Relaxed structures: In0.25Al0.75N/In0.125Al0.875N on GaN(0001)

Each layer is strained to the substrate's lattice, and an alloy is one quasirandom cell.

A superlattice of the two layers (Al38In10N48), relaxed in r2SCAN:
96
Lattice="6.364 0 0 -3.182 5.5114 0 0 0 30.7487" pbc="T T T"
N 1.761 0.83 0.585
N 4.631 0.83 0.605
N 3.191 3.671 0.647
N 0.013 3.821 0.874
In 0.02 1.775 1.268
Al 3.189 1.822 1.285
Al -1.602 4.62 1.3
Al 1.626 4.615 1.321
N -1.713 4.701 3.172
N 1.732 4.687 3.211
N 3.184 1.841 3.254
N 0.023 1.715 3.374
Al 3.21 3.707 3.819
Al 1.583 0.907 3.914
Al 4.799 0.931 3.876
In -0.009 3.718 3.914
N 4.907 0.995 5.746
N 3.341 3.759 5.692
N 1.483 0.841 5.846
N -0.113 3.608 6.063
Al 0 1.812 6.536
In 3.192 1.856 6.523
Al -1.608 4.598 6.541
In 1.648 4.604 6.57
N -0.014 1.816 8.51
N -1.628 4.591 8.48
N 3.176 1.848 8.658
N 1.598 4.589 8.698
Al 1.585 0.899 9.117
Al -0.032 3.679 9.105
Al 4.758 0.918 9.17
Al 3.188 3.675 9.193
N 1.7 0.843 10.995
N 4.645 0.863 11.033
N -0.027 3.81 11.014
N 3.182 3.667 11.084
Al -1.612 4.604 11.649
Al 1.585 4.603 11.62
In -0.001 1.828 11.714
Al 3.168 1.826 11.655
N -1.73 4.666 13.537
N 1.706 4.66 13.52
N 3.166 1.839 13.591
N -0.01 1.696 13.837
Al 1.617 0.891 14.246
Al 4.724 0.888 14.232
Al 3.168 3.68 14.198
In -0.009 3.738 14.299
N 1.737 0.816 16.125
N 4.607 0.815 16.117
N 3.172 3.657 16.16
N -0.009 3.802 16.423
In -0.011 1.749 16.811
Al 3.174 1.813 16.804
Al -1.632 4.604 16.837
Al 1.614 4.604 16.836
N -1.746 4.687 18.717
N 1.734 4.687 18.717
N 3.177 1.837 18.763
N -0.005 1.693 18.931
Al 1.59 0.91 19.424
Al 4.764 0.91 19.425
In -0.005 3.72 19.385
Al 3.177 3.688 19.373
N 1.601 0.905 21.331
N 4.758 0.905 21.332
N 3.179 3.673 21.288
N -0.002 3.675 21.519
Al -0.002 1.815 21.933
Al 3.18 1.84 21.895
Al -1.611 4.592 21.941
Al 1.606 4.592 21.941
N 0 1.826 23.842
N 3.182 1.852 23.779
N -1.613 4.596 23.819
N 1.613 4.595 23.819
Al 1.613 0.916 24.371
Al 4.751 0.915 24.37
Al 0 3.696 24.358
Al 3.182 3.67 24.399
N 1.726 0.863 26.24
N 4.643 0.862 26.238
N 3.185 3.669 26.295
N 0.003 3.823 26.258
In 0.002 1.829 26.923
Al 3.186 1.838 26.895
Al -1.598 4.613 26.859
Al 1.604 4.613 26.86
N 3.191 1.854 28.822
N -1.717 4.676 28.751
N 1.731 4.678 28.752
N 0.006 1.707 29.051
Al 3.188 3.694 29.432
Al 1.635 0.903 29.458
Al 4.745 0.902 29.469
In 0.008 3.751 29.505

A superlattice of the two layers (Al38In10N48), relaxed in r2SCAN:
96
Lattice="6.364 0 0 -3.182 5.5114 0 0 0 30.7487" pbc="T T T"
N 0.025 1.682 0.593
N -1.704 4.676 0.614
N 3.184 1.833 0.689
N 1.728 4.66 0.654
Al 4.816 0.924 1.24
Al 3.214 3.694 1.246
Al 1.569 0.901 1.282
In -0.008 3.654 1.297
N 4.936 1.013 3.108
N 3.347 3.758 3.104
N 1.476 0.853 3.216
N -0.103 3.61 3.444
Al 0.01 1.821 3.937
In 3.202 1.846 3.89
Al -1.6 4.605 3.919
In 1.654 4.621 3.941
N -0.004 1.824 5.896
N -1.617 4.6 5.854
N 3.189 1.855 6.026
N 1.611 4.599 6.069
Al 1.602 0.906 6.489
Al -0.019 3.695 6.476
Al 4.763 0.923 6.551
Al 3.198 3.682 6.572
N 1.719 0.85 8.358
N 4.65 0.869 8.413
N -0.014 3.828 8.375
N 3.19 3.673 8.473
In 0.017 1.845 9.044
Al 3.174 1.825 9.048
Al -1.592 4.618 9.02
Al 1.586 4.612 9.011
N -1.699 4.68 10.9
N 1.691 4.662 10.921
N 3.166 1.829 10.996
N 0.01 1.714 11.134
Al 3.193 3.695 11.529
Al 1.583 0.895 11.641
Al 4.772 0.914 11.593
In -0.022 3.71 11.716
N 3.325 3.736 13.414
N 4.875 0.98 13.462
N 1.489 0.831 13.561
N -0.127 3.592 13.862
Al -0.011 1.765 14.244
In 3.182 1.843 14.297
Al -1.643 4.6 14.268
In 1.653 4.603 14.314
N -0.03 1.637 16.168
N -1.772 4.651 16.18
N 1.695 4.645 16.436
N 3.164 1.822 16.466
Al 1.536 0.882 16.904
In -0.068 3.622 16.874
Al 4.782 0.905 16.964
Al 3.178 3.677 16.967
N 1.563 0.903 18.825
N 4.785 0.925 18.864
N 3.193 3.676 18.855
N -0.012 3.662 19.02
Al 3.173 1.834 19.394
Al 1.604 4.593 19.441
Al -0.003 1.821 19.491
Al -1.609 4.593 19.47
N 3.174 1.843 21.286
N -1.61 4.598 21.344
N 1.605 4.593 21.327
N 0.001 1.828 21.385
Al 1.617 0.913 21.899
Al 4.742 0.911 21.884
Al 0 3.702 21.888
Al 3.177 3.666 21.908
N 1.729 0.861 23.762
N 4.635 0.859 23.751
N 3.182 3.667 23.815
N 0.002 3.829 23.783
In -0.003 1.829 24.412
Al 3.185 1.833 24.421
Al -1.599 4.615 24.383
Al 1.602 4.616 24.384
N -1.714 4.68 26.277
N 1.726 4.683 26.277
N 3.19 1.844 26.354
N 0.004 1.706 26.524
Al 3.188 3.692 26.936
Al 1.612 0.913 26.983
Al 4.766 0.911 26.996
In 0.008 3.73 27.011
N 1.627 0.907 28.88
N 4.759 0.905 28.901
N 3.191 3.668 28.865
N 0.013 3.677 29.134
Al 0.018 1.79 29.475
Al 3.187 1.832 29.502
Al -1.609 4.612 29.509
Al 1.632 4.604 29.531
